Relaxed point defects in Ag2CdGeS4 (Pna21)

Each is one defect in a periodic cell, named by the atoms that it adds and removes. Nearby atoms may have rearranged, and its site needn't be the most stable one. Unless it was free, the lattice is the bulk crystal's, which may come from another functional.

One interstitial Cd atom (Ag16Cd9Ge8S32, charge +1, atomic moments summing to 0.7 μB), loosely relaxed in r2SCAN+rVV10:
65
Lattice="0 7.981 -6.6127 0 7.981 6.6127 13.7454 0 0" pbc="T T T"
Ag 4.627 7.962 -6.459
Cd 11.499 7.803 -6.357
S 8.049 5.971 -4.385
S 1.168 6.043 -4.35
S 7.607 9.943 -4.145
S 4.514 8.184 -3.989
S 0.758 10.067 -4.047
S 11.323 8.095 -3.857
Ag 12.537 5.939 -3.398
Ag 2.509 4.159 -3.281
Ag 5.786 6.142 -3.272
Ge 5.549 10.036 -3.288
Ag 8.844 8.017 -3.193
Cd 2.1 8.098 -3.204
Ge 12.446 9.915 -3.228
Cd 8.877 11.885 -3.189
Ag 2.092 11.982 -3.142
Ag 0.088 3.798 -2.078
S 5.571 1.987 -1.078
S 5.578 9.985 -1.072
S 12.508 9.974 -1.015
S 12.29 1.944 -0.865
S 5.931 6.049 -0.763
S 12.864 13.928 -0.75
S 5.984 14.073 -0.811
S 9.044 4.131 -0.732
S 12.865 5.883 -0.721
S 8.986 7.821 -0.733
S 2.176 7.956 -0.666
S 9.085 12.078 -0.687
S 2.25 12.237 -0.679
S 2.28 4.246 -0.638
Ag 7.891 1.925 -0.069
Cd 11.42 7.926 -0.079
Ag 0.953 2.044 0.039
Ge 8.002 5.981 0.037
Ag 7.86 9.968 0.042
Cd 4.696 12.079 0.009
Ge 8.046 13.928 0.012
Ge 1.202 14.073 0.029
Cd 4.746 4.025 0.126
Ge 1.243 6.101 0.111
Ag 4.593 7.993 0.12
Ag 1.066 10.149 0.079
Ag 11.498 12 0.12
Cd 11.379 3.976 0.276
S 7.995 5.949 2.245
S 1.24 6.077 2.312
S 11.282 7.807 2.405
S 4.781 11.901 2.539
S 4.487 3.886 2.627
S 4.559 8.184 2.6
S 7.728 9.835 2.56
S 0.847 10.163 2.578
S 11.388 11.746 2.59
S 11.388 3.832 2.77
Ag 5.684 6.034 3.285
Ge 12.334 9.701 3.256
Ge 5.644 9.996 3.312
Cd 8.986 11.879 3.295
Ag 12.688 5.983 3.353
Cd 2.149 8.196 3.403
Ag 9.023 7.9 3.492
S 2.226 7.945 5.94
S 9.123 7.785 5.952

One interstitial Ge atom (Ag16Cd8Ge9S32, charge +2), relaxed in r2SCAN+rVV10:
65
Lattice="0 7.981 -6.6127 0 7.981 6.6127 13.7454 0 0" pbc="T T T"
Ag 4.776 7.965 -6.569
S 1.291 5.841 -4.424
S 8.088 5.976 -4.429
S 0.812 9.91 -4.125
S 7.765 9.854 -4.107
S 11.488 8.034 -4.044
S 4.502 8.253 -3.983
Ag 12.715 5.896 -3.365
Ag 5.78 6.023 -3.444
Ge 12.422 9.906 -3.301
Ge 5.747 10.034 -3.252
Ag 2.258 11.8 -3.3
Cd 9.046 11.894 -3.282
Ag 9.11 7.914 -3.187
Ag 2.152 3.813 -3.128
Cd 1.943 7.859 -3.123
S 12.384 1.984 -1.121
S 5.655 2.081 -1.072
S 5.674 10.034 -1.062
S 12.5 9.964 -1.097
S 6.104 6.296 -0.919
S 9.122 4.113 -0.77
S 12.929 5.89 -0.822
S 2.274 12.126 -0.801
S 9.145 12.081 -0.757
S 12.896 13.88 -0.817
S 6.012 13.994 -0.823
S 2.284 4.158 -0.669
S 9.207 7.835 -0.713
S 2.283 7.852 -0.657
Cd 4.823 4.336 -0.248
Ag 0.896 1.93 -0.149
Ge 8.158 5.985 -0.057
Ag 1.068 10.039 -0.053
Ag 7.992 1.958 -0.026
Cd 11.633 7.878 0.045
Ag 7.996 9.936 -0.005
Ge 1.221 13.946 -0.032
Ge 8.116 13.917 -0.036
Cd 11.554 15.845 0.027
Ag 11.508 4.031 0.091
Ge 1.22 6.017 0.051
Ag 11.528 11.967 0.098
Cd 4.655 12.063 0.081
Ag 4.673 8.071 0.167
Ge 3.293 2.061 1.193
S 8.077 5.939 2.164
S 1.245 5.911 2.263
S 4.675 3.861 2.455
S 7.699 9.886 2.514
S 0.787 9.985 2.473
S 11.476 3.791 2.565
S 11.431 8.049 2.565
S 4.556 8.179 2.627
S 11.456 11.776 2.57
S 4.542 11.857 2.608
Ag 12.651 5.94 3.269
Ag 5.844 6.116 3.274
Cd 2.106 8.034 3.328
Ge 12.447 9.901 3.265
Ge 5.626 10.025 3.288
Cd 9.024 11.887 3.308
Ag 9.031 7.931 3.391
S 2.294 7.813 5.875
S 9.122 7.797 5.872

One interstitial Ge atom (Ag16Cd8Ge9S32, charge +1, atomic moments summing to 0.6 μB), loosely relaxed in r2SCAN+rVV10:
65
Lattice="0 7.981 -6.6127 0 7.981 6.6127 13.7454 0 0" pbc="T T T"
Ag 4.785 7.968 -6.506
S 1.287 5.875 -4.414
S 8.105 5.937 -4.429
S 7.761 9.876 -4.115
S 0.839 9.966 -4.146
S 11.428 8.018 -4.033
S 4.583 8.2 -3.943
Ag 12.715 5.936 -3.36
Ag 5.814 5.972 -3.406
Ge 12.434 9.891 -3.305
Ge 5.738 10.042 -3.254
Ag 2.245 11.896 -3.274
Cd 9.037 11.912 -3.299
Cd 2.025 7.933 -3.189
Ag 9.047 7.921 -3.204
Ag 2.173 3.843 -3.133
S 5.665 2.013 -1.174
S 12.39 1.969 -1.102
S 5.693 10.019 -1.056
S 12.411 9.961 -1.074
S 6.062 6.194 -0.882
S 9.116 4.094 -0.75
S 12.898 5.894 -0.817
S 2.241 12.11 -0.779
S 9.167 12.1 -0.774
S 12.891 13.881 -0.815
S 6.01 14.001 -0.807
S 2.29 4.185 -0.669
S 9.189 7.797 -0.738
S 2.24 7.883 -0.692
Ag 0.934 1.955 -0.196
Cd 4.848 4.184 -0.145
Ge 8.133 5.966 -0.053
Ag 8.038 9.943 -0.078
Ag 0.977 10.031 -0.055
Ag 7.929 1.947 -0.035
Ge 1.204 6.033 0.022
Cd 4.644 12.051 0.04
Ge 8.11 13.91 -0.034
Ge 1.218 13.955 -0.026
Ag 11.512 4.016 0.114
Cd 11.602 7.874 0.068
Ag 4.637 8.041 0.085
Ag 11.535 11.982 0.143
Cd 11.549 15.836 0.059
Ge 3.271 2.08 1.216
S 1.233 5.957 2.241
S 8.084 5.967 2.167
S 7.746 9.885 2.431
S 0.8 9.994 2.489
S 11.448 3.792 2.577
S 4.714 3.916 2.556
S 11.439 8.043 2.591
S 4.582 8.185 2.55
S 11.472 11.78 2.608
S 4.554 11.852 2.562
Ge 5.672 10.026 3.215
Ag 12.651 5.903 3.265
Ag 5.858 6.165 3.304
Cd 2.156 8.049 3.325
Ge 12.461 9.896 3.284
Cd 9.036 11.859 3.332
Ag 9.03 7.957 3.415
S 2.308 7.807 5.872
S 9.117 7.797 5.888

S in place of one Ag atom (Ag15Cd8Ge8S33, charge +1), loosely relaxed in r2SCAN+rVV10:
64
Lattice="0 7.981 -6.6127 0 7.981 6.6127 13.7454 0 0" pbc="T T T"
Cd 11.553 7.922 -6.541
S 4.234 7.533 -5.947
S 8.108 5.965 -4.513
S 1.191 5.867 -4.297
S 7.64 9.871 -4.282
S 0.821 10.071 -4.083
S 11.458 8.112 -4.009
S 4.349 8.124 -3.932
Ge 5.602 10.112 -3.456
Ag 5.842 6.005 -3.415
Ag 9.004 7.997 -3.285
Ge 12.47 9.978 -3.302
Cd 8.971 11.837 -3.32
Ag 12.614 5.984 -3.231
Ag 2.184 11.997 -3.181
Ag 2.321 3.947 -3.102
Cd 1.764 7.985 -3.107
S 5.582 9.935 -1.252
S 5.53 1.857 -1.206
S 12.559 1.971 -1.072
S 12.536 10.004 -1.08
S 6.119 13.979 -1.016
S 6.073 6.046 -0.904
S 9.155 4.064 -0.829
S 9.166 7.796 -0.806
S 9.237 12.039 -0.792
S 13.005 14.013 -0.822
S 12.917 5.935 -0.712
S 2.257 7.934 -0.659
S 2.325 12.199 -0.701
S 2.326 4.261 -0.649
Ag 7.85 1.949 -0.226
Ag 7.907 9.936 -0.18
Cd 4.836 4.001 -0.116
Ge 8.163 5.928 -0.105
Cd 4.813 12.072 -0.05
Ge 8.144 13.88 -0.134
Ag 1.068 2.193 -0.006
Ag 4.702 7.925 0.029
Cd 11.57 7.951 0.042
Ag 11.529 3.971 0.078
Ge 1.251 6.082 0.084
Ag 1.073 10.106 0.057
Ag 11.639 12.073 0.091
Ge 1.262 13.973 0.113
S 8.196 5.965 2.117
S 1.247 6.07 2.317
S 4.532 3.914 2.43
S 7.744 9.921 2.37
S 4.689 8.171 2.491
S 4.616 11.858 2.467
S 11.432 3.823 2.573
S 11.471 8.117 2.58
S 0.898 10.053 2.586
S 11.529 11.8 2.581
Ag 5.864 6 3.083
Ag 12.615 5.945 3.237
Ge 5.693 10.055 3.227
Cd 9.062 11.894 3.241
Cd 2.341 8.137 3.315
Ge 12.53 9.935 3.313
Ag 9.036 8.014 3.372
S 9.166 7.787 5.841
S 2.415 7.965 6.208

S in place of one Cd atom (Ag16Cd7Ge8S33, charge +2), relaxed in r2SCAN+rVV10:
64
Lattice="0 7.981 -6.6127 0 7.981 6.6127 13.7454 0 0" pbc="T T T"
S 1.253 5.99 -4.446
S 8.071 5.96 -4.375
S 11.438 8.084 -4.06
S 0.797 10.009 -4.119
S 4.545 8.235 -4.013
S 7.664 9.926 -4.013
Ag 5.68 6.075 -3.551
Ag 12.705 5.987 -3.335
Ge 12.459 9.933 -3.335
Ag 2.104 3.988 -3.157
Cd 2.113 8.045 -3.24
Ag 9.054 7.987 -3.24
Ge 5.581 10.048 -3.191
Ag 2.179 11.909 -3.217
Cd 9.036 11.892 -3.237
S 12.579 2.022 -1.108
S 5.726 2.284 -1.13
S 12.444 9.995 -1.11
S 6.093 5.806 -0.952
S 5.62 9.857 -0.964
S 12.832 5.93 -0.812
S 12.906 13.941 -0.842
S 6.013 14.125 -0.79
S 9.157 3.981 -0.72
S 2.173 4.136 -0.742
S 2.26 7.834 -0.71
S 9.089 7.759 -0.744
S 2.241 12.134 -0.745
S 9.165 12.116 -0.709
S 5.135 4.107 -0.286
Ag 1.018 10.008 -0.082
Ag 7.994 9.972 -0.056
Cd 4.704 12.059 -0.087
Ge 1.248 14.028 -0.055
Ag 1.121 2.032 -0.033
Ge 8.26 5.857 0.038
Ge 1.175 5.993 -0.028
Ag 4.68 7.72 0.045
Cd 11.554 7.937 0.043
Ge 8.099 13.938 0.009
Cd 11.61 15.926 0.02
Ag 4.718 0.142 0.105
Ag 7.94 1.857 0.11
Ag 11.545 3.964 0.098
Ag 11.59 12.035 0.121
S 1.237 5.945 2.201
S 8.073 5.968 2.224
S 7.735 9.913 2.492
S 0.856 10.045 2.453
S 4.499 11.897 2.486
S 11.449 3.825 2.577
S 11.46 8.106 2.576
S 4.629 8.18 2.592
S 11.507 11.816 2.591
S 4.555 3.892 2.721
Ge 5.623 10.103 3.108
Ag 12.676 5.948 3.244
Ag 5.751 5.997 3.275
Cd 2.146 8.035 3.289
Ge 12.525 9.943 3.267
Cd 9.083 11.893 3.321
Ag 9.071 7.967 3.426
S 2.318 7.877 5.831
S 9.139 7.811 5.906

S in place of one Cd atom (Ag16Cd7Ge8S33, charge +1, atomic moments summing to 0.7 μB), relaxed in r2SCAN+rVV10:
64
Lattice="0 7.981 -6.6127 0 7.981 6.6127 13.7454 0 0" pbc="T T T"
S 1.261 6.012 -4.429
S 8.083 5.96 -4.38
S 0.792 10.009 -4.122
S 11.433 8.079 -4.045
S 4.55 8.241 -4.027
S 7.662 9.916 -4.002
Ag 5.676 6.068 -3.593
Ag 12.707 5.972 -3.349
Ge 12.461 9.926 -3.327
Ag 9.05 7.978 -3.211
Cd 2.129 8.065 -3.23
Ge 5.565 10.074 -3.212
Ag 2.139 11.911 -3.215
Cd 9.033 11.885 -3.244
Ag 2.088 3.994 -3.146
S 5.796 2.275 -1.15
S 12.531 1.994 -1.107
S 12.459 9.995 -1.104
S 6.121 5.819 -0.982
S 5.602 9.855 -0.98
S 12.826 5.953 -0.815
S 12.922 13.941 -0.838
S 6.011 14.121 -0.775
S 9.181 4.005 -0.729
S 2.153 4.133 -0.723
S 2.264 7.833 -0.706
S 9.096 7.776 -0.721
S 9.165 12.109 -0.714
S 2.24 12.152 -0.733
S 5.175 4.098 -0.322
Ag 1.042 10.005 -0.083
Ag 7.964 9.981 -0.058
Cd 4.696 12.052 -0.084
Ag 1.083 2.013 -0.036
Ge 8.248 5.865 0.024
Ge 1.17 5.993 -0.026
Ag 4.695 7.706 0.038
Cd 11.558 7.947 0.049
Ge 8.101 13.932 0.005
Ge 1.258 14.037 -0.038
Cd 11.603 15.897 0.039
Ag 4.742 0.179 0.084
Ag 8.016 1.87 0.134
Ag 11.577 3.982 0.107
Ag 11.593 12.04 0.115
S 1.227 5.964 2.201
S 8.064 5.956 2.216
S 7.727 9.912 2.482
S 0.842 10.04 2.459
S 4.487 11.888 2.491
S 11.448 3.813 2.583
S 11.449 8.097 2.579
S 4.623 8.174 2.585
S 11.498 11.802 2.589
S 4.528 3.897 2.723
Ge 5.614 10.095 3.121
Ag 12.669 5.944 3.242
Ag 5.745 5.993 3.285
Cd 2.143 8.04 3.295
Ge 12.514 9.933 3.277
Cd 9.074 11.885 3.325
Ag 9.054 7.961 3.41
S 2.326 7.886 5.838
S 9.15 7.793 5.895

S in place of one Ge atom (Ag16Cd8Ge7S33, charge +2), loosely relaxed in r2SCAN+rVV10:
64
Lattice="0 7.981 -6.6127 0 7.981 6.6127 13.7454 0 0" pbc="T T T"
Ag 4.707 7.941 -6.488
S 1.233 6.004 -4.423
S 8.12 5.978 -4.416
S 7.689 9.919 -4.14
S 0.847 10.058 -4.131
S 11.497 8.038 -4.011
S 4.6 8.155 -4.005
Ag 5.814 6.006 -3.385
Ag 12.699 5.886 -3.289
Cd 2.173 8.081 -3.328
Ge 12.506 9.905 -3.328
Ge 5.619 10.031 -3.333
Cd 9.015 11.886 -3.262
Ag 2.163 12.011 -3.251
Ag 2.143 4.008 -3.162
Ag 9.061 8.012 -3.245
S 5.556 2.006 -1.106
S 12.52 1.976 -1.095
S 12.568 9.945 -1.1
S 5.608 10.017 -1.1
S 9.14 4.099 -0.762
S 12.981 5.859 -0.77
S 6.042 6.082 -0.842
S 9.151 7.801 -0.755
S 2.283 12.192 -0.773
S 12.892 13.901 -0.839
S 6.043 14.032 -0.829
S 2.218 4.283 -0.692
S 2.272 7.779 -0.674
S 9.165 12.073 -0.735
Ag 1.088 2.047 -0.07
Ag 7.891 1.962 -0.078
Ag 7.939 9.935 -0.068
Ag 1.148 10.035 -0.072
S 1.229 6.027 -0.014
Ge 8.125 5.953 -0.024
Cd 11.551 7.94 0.034
Ag 4.682 8.027 0.043
Ge 8.124 13.92 -0.025
Ge 1.217 14.023 -0.036
Ag 11.495 3.997 0.069
Cd 4.825 4.099 0.069
Ag 11.572 11.961 0.1
Cd 4.714 12.095 0.062
Cd 11.555 15.874 0.052
S 1.196 6.008 2.036
S 8.136 5.977 2.193
S 7.688 9.897 2.48
S 0.847 10.041 2.484
S 11.466 3.771 2.569
S 4.574 3.905 2.566
S 4.606 8.147 2.552
S 11.481 8.065 2.566
S 11.483 11.775 2.59
S 4.541 11.868 2.591
Ag 12.663 5.91 3.266
Ag 5.836 6.033 3.256
Ge 12.504 9.914 3.292
Ge 5.612 10.027 3.275
Cd 9.019 11.88 3.304
Ag 9.061 7.991 3.413
Cd 2.219 8.144 3.36
S 9.134 7.813 5.893
S 2.296 7.878 5.875

S in place of one Ge atom (Ag16Cd8Ge7S33, charge +1, atomic moments summing to 0.7 μB), relaxed in r2SCAN+rVV10:
64
Lattice="0 7.981 -6.6127 0 7.981 6.6127 13.7454 0 0" pbc="T T T"
Ag 4.712 7.957 -6.537
S 8.102 5.983 -4.413
S 1.261 6.111 -4.398
S 7.707 9.943 -4.185
S 0.808 10.031 -4.159
S 4.622 8.184 -4.07
S 11.488 8.018 -3.992
Ag 5.767 6.005 -3.412
Ge 5.639 10.037 -3.371
Ge 12.504 9.88 -3.299
Ag 12.743 5.893 -3.226
Ag 9.036 8.035 -3.248
Cd 2.225 8.162 -3.198
Ag 2.138 11.924 -3.216
Cd 8.996 11.882 -3.243
Ag 2.107 4.077 -3.145
S 12.481 1.924 -1.107
S 5.522 2.06 -1.116
S 12.571 9.895 -1.075
S 5.721 10.103 -1.143
S 6.046 6.082 -0.862
S 9.098 4.075 -0.796
S 9.183 7.768 -0.759
S 2.277 12.257 -0.758
S 12.906 13.901 -0.797
S 6.044 14.027 -0.844
S 12.897 5.7 -0.693
S 2.521 8.166 -0.743
S 9.185 12.089 -0.725
S 2.136 4.214 -0.647
Ag 7.857 1.929 -0.117
Ag 1.034 1.959 -0.063
Ag 1.18 10.099 -0.073
Cd 4.733 4.156 0.046
Ge 8.12 5.933 -0.046
S 1.149 5.961 0.014
Cd 11.608 7.837 0.009
Ag 8.015 9.914 -0.046
Cd 4.687 12.097 0.044
Ge 8.115 13.921 -0.021
Ge 1.238 14.082 -0.013
Ag 4.857 8.108 0.058
Ag 11.608 11.922 0.092
Cd 11.55 15.842 0.077
Ag 11.4 3.826 0.159
S 1.153 5.941 2.088
S 8.142 5.97 2.176
S 11.475 8.063 2.54
S 7.691 9.918 2.489
S 0.837 10.075 2.49
S 11.444 3.749 2.636
S 4.56 3.899 2.551
S 4.634 8.149 2.559
S 11.499 11.776 2.588
S 4.515 11.857 2.567
Ag 5.847 5.995 3.249
Cd 2.197 8.113 3.243
Ag 12.602 5.908 3.312
Ge 12.502 9.902 3.284
Ge 5.606 10.037 3.274
Cd 9.044 11.891 3.274
Ag 9.06 7.994 3.393
S 2.3 7.896 5.794
S 9.136 7.799 5.881

Ag in place of one S atom (Ag17Cd8Ge8S31, charge +1), relaxed in r2SCAN+rVV10:
64
Lattice="0 7.981 -6.6127 0 7.981 6.6127 13.7454 0 0" pbc="T T T"
Ag 4.767 8.012 -6.407
S 8.157 5.988 -4.459
S 1.164 5.955 -4.34
S 0.756 9.894 -4.193
S 7.578 10.016 -4.161
S 11.349 7.964 -4.026
S 4.598 8.327 -3.985
Ge 5.44 10.39 -3.466
Ge 12.425 9.792 -3.354
Ag 5.923 6.262 -3.313
Cd 2.205 8.006 -3.305
Cd 9.069 11.825 -3.283
Ag 12.598 5.864 -3.222
Ag 8.873 8.096 -3.208
Ag 1.402 11.767 -2.781
S 5.661 10.148 -1.208
S 12.508 1.907 -1.096
S 5.681 1.987 -1.139
S 12.476 9.884 -1.126
S 2.314 4.061 -0.791
S 9.13 4.129 -0.821
S 6.029 6.212 -0.77
S 2.267 7.814 -0.762
S 9.198 12.117 -0.761
S 12.954 13.861 -0.839
S 6.035 14.081 -0.847
S 12.953 5.785 -0.671
S 9.179 7.818 -0.729
S 2.324 12.124 -0.586
Cd 4.784 4.141 -0.277
Ag 1.093 1.951 -0.113
Ge 8.138 5.969 -0.05
Ag 1.032 9.949 -0.061
Ag 7.95 9.978 -0.124
Ge 8.137 13.951 -0.07
Ag 7.995 1.975 -0.026
Ge 1.334 5.929 -0.044
Cd 11.611 7.819 0.048
Ag 4.636 8.227 -0.023
Cd 11.562 15.801 0.044
Ag 11.457 3.855 0.119
Ag 11.607 11.943 0.086
Cd 4.815 12.081 0.097
Ge 1.245 13.981 0.057
S 1.74 5.805 2.202
S 8.118 5.9 2.174
S 7.734 9.881 2.428
Ag 3.907 4.334 2.514
S 4.553 8.305 2.478
S 0.851 9.927 2.487
S 11.522 3.757 2.604
S 11.581 7.903 2.598
S 11.503 11.677 2.564
S 4.69 12.001 2.623
Ag 13.006 5.82 3.217
Ge 5.67 10.091 3.245
Ag 6.002 6.473 3.31
Ag 9.104 7.93 3.327
Ge 12.512 9.819 3.294
Ag 2.233 11.875 3.287
Cd 9.05 11.874 3.253
Cd 2.181 8.031 3.437
S 9.152 7.829 5.83
S 2.354 7.799 5.941

Ag in place of one S atom (Ag17Cd8Ge8S31, charge +3), loosely relaxed in r2SCAN+rVV10:
64
Lattice="0 7.981 -6.6127 0 7.981 6.6127 13.7454 0 0" pbc="T T T"
Ag 4.905 8.057 -6.429
S 8.046 6.07 -4.432
S 1.364 5.709 -4.348
S 0.754 9.87 -4.231
S 7.775 9.939 -4.162
S 11.525 7.93 -4.059
S 4.347 8.604 -3.98
Ag 5.698 6.275 -3.542
Ag 12.778 5.809 -3.289
Ge 12.424 9.838 -3.34
Cd 9.137 11.975 -3.262
Cd 1.728 7.845 -3.152
Ag 9.171 7.999 -3.23
Ge 5.93 9.832 -3.054
Ag 1.692 11.81 -3.066
Ag 2.059 3.616 -2.928
S 12.408 1.962 -1.12
S 5.626 2.195 -1.068
S 12.588 9.874 -1.126
S 6.096 6.585 -0.956
Cd 4.792 4.552 -0.899
S 5.872 10.228 -0.944
S 9.058 4.187 -0.827
S 9.217 12.176 -0.752
S 12.937 13.808 -0.781
S 6.049 14.092 -0.828
S 12.983 5.758 -0.741
S 2.358 7.681 -0.742
S 9.286 7.872 -0.735
S 2.296 12.007 -0.71
S 2.366 4.021 -0.459
Ag 0.941 1.692 -0.264
Ag 8.021 1.964 -0.142
Ge 8.125 6.075 -0.115
Cd 11.717 7.803 0.047
Ag 1.171 9.816 -0.046
Ge 1.245 13.852 0.045
Ge 8.153 13.998 -0.039
Cd 11.6 15.802 0.006
Ag 11.379 3.929 0.087
Ge 1.262 5.94 0.137
Ag 8.252 9.995 0.079
Ag 11.601 11.823 0.088
Ag 4.574 8.43 0.161
Cd 4.639 12.264 0.165
Ag 3.295 2.395 1.202
S 7.946 5.846 2.099
S 1.411 5.962 2.335
S 0.742 9.916 2.456
S 7.705 9.938 2.541
S 11.52 3.771 2.566
S 11.433 7.956 2.571
S 4.465 8.388 2.604
S 11.46 11.736 2.558
S 4.502 12 2.698
Ag 12.791 5.91 3.296
Ag 8.986 7.84 3.278
Ge 12.402 9.839 3.268
Ge 5.633 10.147 3.304
Cd 9.035 11.975 3.251
Ag 6.096 6.752 3.4
Cd 2.077 8.098 3.543
S 9.173 7.839 5.805
S 2.421 7.675 6.007

Ag in place of one S atom (Ag17Cd8Ge8S31, charge -1), relaxed in r2SCAN+rVV10:
64
Lattice="0 7.981 -6.6127 0 7.981 6.6127 13.7454 0 0" pbc="T T T"
Ag 4.729 7.884 -6.483
S 8.167 5.957 -4.442
S 1.23 5.987 -4.294
S 11.48 8.256 -4.18
S 7.752 9.912 -4.064
S 4.604 8.124 -3.979
S 0.973 10.212 -3.97
Ag 12.493 5.941 -3.732
Ag 5.88 6.028 -3.323
Ge 5.648 9.977 -3.285
Ge 12.59 10.016 -3.333
Cd 9.152 11.917 -3.332
Ag 9.132 7.956 -3.205
Ag 2.183 3.901 -3.098
Cd 2.146 8.088 -3.145
S 12.529 5.93 -1.223
S 5.653 1.97 -1.075
S 12.467 2.043 -1.144
S 5.603 9.955 -1.051
S 12.474 9.954 -1.108
S 13.056 13.977 -0.978
S 6.062 13.985 -0.865
S 5.937 6.019 -0.773
S 9.197 12.062 -0.769
S 9.095 4.086 -0.735
S 9.021 7.813 -0.721
S 2.106 4.278 -0.62
S 2.035 7.799 -0.636
S 2.257 12.169 -0.619
Ag 11.668 12.138 -0.068
Ge 8.145 13.902 -0.064
Ag 7.95 1.902 0.008
Cd 4.599 3.965 0.001
Ge 8.042 5.924 -0.023
Cd 11.479 7.877 -0.02
Ag 7.905 10.005 0.012
Ag 0.998 2.116 0.073
Ag 11.541 4.072 0.148
Ag 4.504 7.97 0.081
Ag 1.033 10.03 0.077
Cd 4.71 12.053 0.073
Ge 1.278 14.056 0.103
Ge 0.612 6.008 0.159
Ag 3.025 6.019 1.461
S 8.05 5.957 2.206
S 11.495 11.619 2.406
S 7.78 9.895 2.545
S 4.527 3.788 2.599
S 11.638 3.971 2.63
S 11.662 7.933 2.554
S 4.539 8.243 2.635
S 0.999 9.831 2.624
S 4.618 11.892 2.616
Ag 13.512 5.995 2.712
Ag 5.657 6.022 3.146
Ge 12.618 9.859 3.243
Ag 9.216 7.919 3.321
Ge 5.673 10.036 3.302
Cd 9.13 11.888 3.339
Ag 2.059 4.58 3.51
Cd 2.048 7.506 3.535
S 9.166 7.783 5.841
S 2.283 7.951 6.065
Cd 11.642 7.884 6.518

Ag in place of one S atom (Ag17Cd8Ge8S31, charge -3), loosely relaxed in r2SCAN+rVV10:
64
Lattice="0 7.981 -6.6127 0 7.981 6.6127 13.7454 0 0" pbc="T T T"
Cd 11.512 7.871 -6.494
Ag 4.91 7.953 -6.54
S 8.171 5.845 -4.451
S 1.199 6.082 -4.479
S 1.727 10.356 -4.238
S 4.81 7.898 -4.017
S 11.214 8.071 -4.042
S 7.747 9.784 -4.042
Ge 5.502 10.125 -3.505
Ag 12.603 6.088 -3.441
Cd 2.357 8.104 -3.384
Ge 12.783 9.788 -3.419
Ag 5.931 5.822 -3.303
Cd 9.116 11.734 -3.337
Ag 2.098 4.057 -3.239
Ag 8.894 7.833 -3.018
S 5.608 9.916 -1.134
S 12.318 9.976 -1.067
S 12.551 1.946 -1.042
S 5.528 2.247 -0.99
S 12.821 5.948 -0.884
S 2.277 12.212 -0.889
S 2.373 4.444 -0.81
S 6.03 5.951 -0.826
S 2.198 8.006 -0.778
S 9.202 12.003 -0.754
S 6.019 13.883 -0.824
S 12.903 13.939 -0.841
S 9.116 4.017 -0.669
S 9.117 7.718 -0.557
Ag 0.913 10.172 -0.165
Ag 1.114 2.216 -0.088
Ge 1.146 6.148 -0.09
Ge 8.125 13.815 -0.061
Ge 1.265 14.064 -0.102
Ag 7.873 9.93 -0.038
Cd 4.663 11.881 0.049
Ag 7.811 1.81 0.059
Ag 11.562 3.996 0.14
Ge 8.052 5.854 0.058
Cd 11.59 7.934 0.102
Ag 4.647 7.953 0.088
Ag 11.62 12.022 0.199
Ag 3.825 2.409 0.959
Cd 4.356 5.158 0.972
S 1.102 6.008 2.132
S 7.955 5.83 2.286
S 0.823 10.045 2.471
S 11.504 3.755 2.593
S 4.633 8.133 2.635
S 11.404 8.118 2.643
S 7.612 9.892 2.554
S 4.521 11.865 2.564
S 11.464 11.793 2.685
Ag 12.56 5.912 3.231
Cd 2.159 8.007 3.244
Ag 3.132 4.332 3.267
Ag 5.583 5.635 3.322
Ag 8.928 7.89 3.339
Ge 12.509 9.931 3.336
Ge 5.517 10.035 3.391
Cd 9.009 11.795 3.414
S 9.095 7.728 5.84
S 2.328 7.895 5.791

Ag in place of one S atom (Ag17Cd8Ge8S31, charge +2, atomic moments summing to 0.7 μB), relaxed in r2SCAN+rVV10:
64
Lattice="0 7.981 -6.6127 0 7.981 6.6127 13.7454 0 0" pbc="T T T"
S 1.165 5.834 -4.351
S 8.242 6.015 -4.423
S 7.547 9.904 -4.187
S 0.817 9.869 -4.129
S 11.417 8.008 -4.017
S 4.581 7.991 -3.912
Ge 5.392 10.083 -3.478
Ag 12.601 5.89 -3.276
Ag 5.998 5.984 -3.324
Cd 2.114 7.872 -3.251
Ge 12.454 9.841 -3.293
Cd 9.005 11.766 -3.292
Ag 8.984 8.111 -3.185
Ag 2.239 3.869 -3.14
Ag 1.686 11.875 -3.025
S 5.712 2.075 -1.187
S 5.65 10.18 -1.225
S 12.55 1.941 -1.064
S 12.532 9.918 -1.077
S 9.117 4.135 -0.803
Cd 4.841 4.373 -0.805
S 6.102 6.442 -0.817
S 9.125 12.142 -0.776
S 12.891 13.823 -0.768
S 12.916 5.774 -0.741
S 2.247 7.771 -0.727
S 9.237 7.849 -0.714
S 2.278 12.059 -0.671
S 5.997 14.246 -0.7
S 2.329 4.054 -0.56
Ag 7.958 9.968 -0.172
Ag 1.119 1.818 -0.059
Ge 8.173 6.005 -0.051
Ag 8.016 1.962 -0.029
Ag 4.556 8.368 0.028
Ag 1.081 9.922 0.021
Cd 4.735 12.182 -0.019
Ge 1.215 13.9 0.039
Ge 8.122 13.992 -0.033
Ag 11.458 3.864 0.138
Ge 1.227 5.965 0.066
Cd 11.678 7.839 0.08
Ag 11.495 11.89 0.116
Cd 11.597 15.838 0.053
Ag 4.658 0.365 0.275
Ag 3.55 2.947 1.502
S 8.143 5.878 2.168
S 1.339 5.955 2.279
S 7.72 9.889 2.384
S 4.568 8.209 2.501
S 0.844 9.98 2.536
S 11.47 3.739 2.62
S 11.499 7.981 2.614
S 11.488 11.704 2.599
S 4.62 11.919 2.552
Ge 5.649 10.033 3.174
Ag 12.752 5.845 3.309
Ge 12.501 9.848 3.323
Cd 9.049 11.847 3.282
Ag 9.042 7.954 3.352
Cd 2.177 8.055 3.422
Ag 6.234 6.655 3.498
S 9.179 7.839 5.847
S 2.353 7.711 5.92
